Relaxed structures: Rh(001) on CaF2(111) (fluorite structure)

The metal film is strained to fit the substrate, and the learned potential PET-MAD placed it. DFT then relaxed the substrate's upper half and the film's two nearest planes, with the rest of the film rigid.

The substrate's slab alone (24 Ca and 48 F atoms), relaxed in r2SCAN+rVV10:
72
Lattice="7.6596 0 0 0 13.2668 0 0 0 27.0823" pbc="T T F"
F 0.004 2.212 5.5
F 3.834 2.212 5.5
F 1.919 5.528 5.5
F 5.749 5.528 5.5
F 0.004 8.845 5.5
F 3.834 8.845 5.5
F 1.919 12.162 5.5
F 5.749 12.162 5.5
Ca 1.916 1.104 6.313
Ca 5.746 1.104 6.313
Ca 0.001 4.42 6.313
Ca 3.831 4.42 6.313
Ca 1.916 7.737 6.313
Ca 5.746 7.737 6.313
Ca 0.001 11.054 6.313
Ca 3.831 11.054 6.313
F 0.002 0 7.116
F 3.832 0 7.116
F 1.917 3.316 7.116
F 5.747 3.316 7.116
F 0.002 6.633 7.116
F 3.832 6.633 7.116
F 1.917 9.95 7.116
F 5.747 9.95 7.116
F 1.916 1.105 8.659
F 5.745 1.105 8.659
F 0.001 4.422 8.659
F 3.83 4.422 8.659
F 1.916 7.739 8.659
F 5.745 7.739 8.659
F 0.001 11.056 8.659
F 3.83 11.056 8.659
Ca 0 0 9.454
Ca 3.83 0 9.454
Ca 1.915 3.317 9.454
Ca 5.745 3.317 9.454
Ca 0 6.633 9.454
Ca 3.83 6.633 9.454
Ca 1.915 9.95 9.454
Ca 5.745 9.95 9.454
F 0 2.211 10.252
F 3.83 2.211 10.252
F 1.915 5.528 10.252
F 5.745 5.528 10.252
F 0 8.845 10.252
F 3.83 8.845 10.252
F 1.915 12.161 10.252
F 5.745 12.161 10.252
F 1.913 3.314 11.797
F 5.743 3.314 11.797
F 3.828 6.631 11.797
F 7.658 6.631 11.797
F 1.913 9.947 11.797
F 5.743 9.947 11.797
F 3.828 13.264 11.797
F 7.658 13.264 11.797
Ca 3.825 2.21 12.597
Ca 7.655 2.21 12.597
Ca 1.91 5.526 12.597
Ca 5.74 5.526 12.597
Ca 3.825 8.843 12.597
Ca 7.655 8.843 12.597
Ca 1.91 12.16 12.597
Ca 5.74 12.16 12.597
F 1.911 1.103 13.413
F 5.741 1.103 13.413
F 3.826 4.42 13.413
F 7.656 4.42 13.413
F 1.911 7.736 13.413
F 5.741 7.736 13.413
F 3.826 11.053 13.413
F 7.656 11.053 13.413

The strained film alone (60 Rh atoms), relaxed in r2SCAN+rVV10:
60
Lattice="7.6596 0 0 0 13.2668 0 0 0 27.0823" pbc="T T F"
Rh 1.427 1.996 15.638
Rh 3.98 1.996 15.638
Rh 6.533 1.996 15.638
Rh 1.427 4.649 15.638
Rh 3.98 4.649 15.638
Rh 6.533 4.649 15.638
Rh 1.427 7.303 15.638
Rh 3.98 7.303 15.638
Rh 6.533 7.303 15.638
Rh 1.427 9.956 15.638
Rh 3.98 9.956 15.638
Rh 6.533 9.956 15.638
Rh 1.427 12.609 15.638
Rh 3.98 12.609 15.638
Rh 6.533 12.609 15.638
Rh 0.146 0.669 17.538
Rh 2.7 0.669 17.538
Rh 5.253 0.669 17.538
Rh 0.146 3.322 17.538
Rh 2.7 3.322 17.538
Rh 5.253 3.322 17.538
Rh 0.146 5.976 17.538
Rh 2.7 5.976 17.538
Rh 5.253 5.976 17.538
Rh 0.146 8.629 17.538
Rh 2.7 8.629 17.538
Rh 5.253 8.629 17.538
Rh 0.146 11.283 17.538
Rh 2.7 11.283 17.538
Rh 5.253 11.283 17.538
Rh 1.421 1.996 19.485
Rh 3.974 1.996 19.485
Rh 6.528 1.996 19.485
Rh 1.421 4.65 19.485
Rh 3.974 4.65 19.485
Rh 6.528 4.65 19.485
Rh 1.421 7.303 19.485
Rh 3.974 7.303 19.485
Rh 6.528 7.303 19.485
Rh 1.421 9.956 19.485
Rh 3.974 9.956 19.485
Rh 6.528 9.956 19.485
Rh 1.421 12.61 19.485
Rh 3.974 12.61 19.485
Rh 6.528 12.61 19.485
Rh 0.145 0.669 21.379
Rh 2.698 0.669 21.379
Rh 5.251 0.669 21.379
Rh 0.145 3.323 21.379
Rh 2.698 3.323 21.379
Rh 5.251 3.323 21.379
Rh 0.145 5.976 21.379
Rh 2.698 5.976 21.379
Rh 5.251 5.976 21.379
Rh 0.145 8.63 21.379
Rh 2.698 8.63 21.379
Rh 5.251 8.63 21.379
Rh 0.145 11.283 21.379
Rh 2.698 11.283 21.379
Rh 5.251 11.283 21.379
